Relaxed point defects in HfZr5C4 (C2/m)

Each is one defect in a periodic cell, named by the atoms that it adds and removes. Nearby atoms may have rearranged, and its site needn't be the most stable one. Unless it was free, the lattice is the bulk crystal's, which may come from another functional.

One interstitial Al atom (AlC32Hf8Zr40), relaxed in r2SCAN with the lattice free:
81
Lattice="1.5943 -6.6769 -6.5273 0 -13.3538 0 -14.4648 -26.7075 -0.0354" pbc="T T T"
Hf -5.607 -28.388 -6.524
Hf -5.614 -25.04 -6.514
Hf -5.607 -21.692 -6.524
C -10.634 -33.388 -6.06
C -10.634 -30.046 -6.06
C -10.584 -40.073 -5.986
C -10.584 -36.715 -5.986
C -3.341 -21.701 -5.962
C -3.357 -18.363 -5.985
C -3.341 -15.026 -5.962
C -3.34 -25.04 -5.945
Zr -8.237 -33.419 -5.631
Zr -8.237 -30.016 -5.631
Zr -1.025 -21.706 -5.578
Zr -1.068 -18.363 -5.601
Zr -1.025 -15.021 -5.578
Zr -1.016 -11.687 -5.568
Zr -8.266 -36.723 -5.546
Zr -8.266 -26.711 -5.546
C -13.243 -41.738 -4.953
C -13.238 -38.394 -4.952
C -13.243 -35.05 -4.953
C -5.973 -30.037 -4.917
C -5.998 -26.711 -4.892
C -5.998 -23.369 -4.892
C -5.973 -20.043 -4.917
C 1.113 -18.363 -4.946
Zr -11.206 -31.717 -4.605
Zr -11.044 -38.394 -4.507
Zr -11.029 -34.997 -4.516
Zr -11.029 -28.437 -4.516
Zr -3.788 -26.712 -4.466
Zr -3.788 -23.368 -4.466
Zr -3.774 -20.035 -4.486
Zr -3.774 -16.692 -4.486
Al -8.829 -31.717 -3.799
Zr -6.423 -28.403 -3.272
Zr -6.411 -25.04 -3.277
Zr -6.423 -21.677 -3.272
Zr -6.305 -18.363 -3.25
Zr 0.755 -16.697 -3.292
Zr 0.797 -13.36 -3.296
Zr 0.797 -10.013 -3.296
Zr 0.755 -6.676 -3.292
Zr -9.047 -26.704 -2.106
Zr -9.047 -23.376 -2.105
Zr -1.832 -18.363 -2.079
Zr -1.837 -15.036 -2.095
Zr -1.847 -11.687 -2.11
Zr -1.837 -8.337 -2.095
Zr -9.041 -29.98 -1.982
Zr -9.041 -20.1 -1.982
C -6.84 -26.705 -1.652
C -6.84 -23.375 -1.652
C 0.381 -15.03 -1.664
C 0.37 -11.687 -1.677
C 0.381 -8.343 -1.664
C -6.809 -20.051 -1.614
C -6.809 -16.676 -1.614
C 0.391 -5.01 -1.646
Zr -11.836 -35.061 -1.027
Zr -11.812 -31.717 -1.037
Zr -11.836 -28.374 -1.027
Zr -11.85 -25.04 -1.037
Zr -4.584 -20.038 -0.976
Zr -4.584 -16.689 -0.976
Zr -4.603 -13.363 -1.005
Zr -4.603 -10.01 -1.005
C -9.503 -28.361 -0.582
C -9.5 -25.04 -0.645
C -9.503 -21.72 -0.582
C -2.265 -16.699 -0.592
C -2.286 -13.361 -0.621
C -2.286 -10.012 -0.621
C -2.265 -6.674 -0.592
C -9.498 -18.363 -0.521
Hf -14.453 -33.389 -0.055
Hf -14.453 -30.046 -0.055
Hf -0.032 -13.368 -0.058
Hf -0.032 -10.005 -0.058
Hf -7.212 -25.04 -0.025
